Relaxed structures: AlSb/GaAs0.0625Sb0.9375 on GaAs0.0625Sb0.9375(001)

Each layer is strained to the substrate's lattice, and an alloy is one quasirandom cell.

A superlattice of the two layers (Al24As2Ga24Sb46), relaxed in r2SCAN:
96
Lattice="8.5984 0 0 0 8.5984 0 0 0 36.9808" pbc="T T T"
Al 0.001 0 0.797
Al 4.298 0 0.797
Al 0.02 4.299 0.766
Al 4.279 4.299 0.766
Sb 6.449 4.299 2.315
Sb 2.15 0 2.357
Sb 6.449 0 2.352
Sb 2.15 4.299 2.35
Al 2.15 2.151 3.911
Al 6.449 2.155 3.901
Al 2.15 6.448 3.911
Al 6.449 6.444 3.901
Sb 4.302 2.152 5.468
Sb 8.596 2.152 5.468
Sb 4.302 6.446 5.468
Sb 8.596 6.446 5.468
Al 4.301 0 7.028
Al 8.597 0 7.028
Al -0.001 4.299 7.032
Al 4.3 4.299 7.032
Sb 2.15 0 8.591
Sb 6.449 0 8.592
Sb 2.15 4.299 8.592
Sb 6.449 4.299 8.592
Al 6.449 2.15 10.153
Al 2.15 2.151 10.156
Al 2.15 6.447 10.156
Al 6.449 6.449 10.153
Sb 4.302 2.152 11.717
Sb 8.596 2.152 11.717
Sb 4.302 6.447 11.717
Sb 8.596 6.447 11.717
Al -0.001 0 13.274
Al 4.3 0 13.274
Al 4.304 4.299 13.284
Al 8.594 4.299 13.284
Sb 2.15 0 14.831
Sb 6.449 0 14.836
Sb 2.15 4.299 14.834
Sb 6.449 4.299 14.869
Al 2.15 2.148 16.392
Al 6.449 2.129 16.422
Al 2.15 6.45 16.392
Al 6.449 6.469 16.422
Sb 0.018 2.128 17.964
Sb 4.281 2.128 17.964
Sb 0.018 6.47 17.964
Sb 4.281 6.47 17.964
Ga 0.005 4.299 19.463
Ga 4.294 4.299 19.462
Ga 0.099 0 19.554
Ga 4.201 0 19.554
As 2.15 0 20.995
Sb 6.449 0 20.993
Sb 2.15 4.299 20.987
Sb 6.449 4.299 20.988
Ga 2.15 2.056 22.437
Ga 2.15 6.542 22.437
Ga 6.449 2.146 22.516
Ga 6.449 6.452 22.516
Sb 0.016 2.133 24.014
Sb 4.283 2.133 24.014
Sb 0.016 6.466 24.014
Sb 4.283 6.466 24.014
Ga 0.013 4.299 25.538
Ga 4.286 4.299 25.538
Ga 0 0 25.562
Ga 4.299 0 25.562
Sb 2.15 0 27.088
Sb 6.449 0 27.089
Sb 2.15 4.299 27.084
Sb 6.449 4.299 27.09
Ga 6.449 2.132 28.639
Ga 2.15 2.151 28.611
Ga 2.15 6.447 28.611
Ga 6.449 6.466 28.639
Sb 0.018 2.134 30.161
Sb 4.281 2.134 30.161
Sb 0.018 6.465 30.161
Sb 4.281 6.464 30.161
Ga 0.098 0 31.736
Ga 4.202 0 31.736
Ga 0.002 4.299 31.66
Ga 4.297 4.299 31.66
As 2.15 0 33.18
Sb 6.449 0 33.178
Sb 2.15 4.299 33.178
Sb 6.449 4.299 33.185
Ga 2.15 2.054 34.621
Ga 2.15 6.544 34.621
Ga 6.449 2.143 34.707
Ga 6.449 6.456 34.707
Sb 0.021 2.131 36.204
Sb 4.278 2.131 36.204
Sb 0.021 6.467 36.204
Sb 4.278 6.467 36.204
